Relaxed crystal structures

NdAuSb (P63/mmc), relaxed in r2SCAN:
{"group": "P6_3/mmc", "cell": {"a": 4.623, "c": 16.821}, "sites": [["Nd", "2a", 0, 0, 0], ["Nd", "2b", 0, 0, 0.25], ["Au", "4f", "1/3", "2/3", 0.1621], ["Sb", "4f", "1/3", "2/3", 0.6103]]}
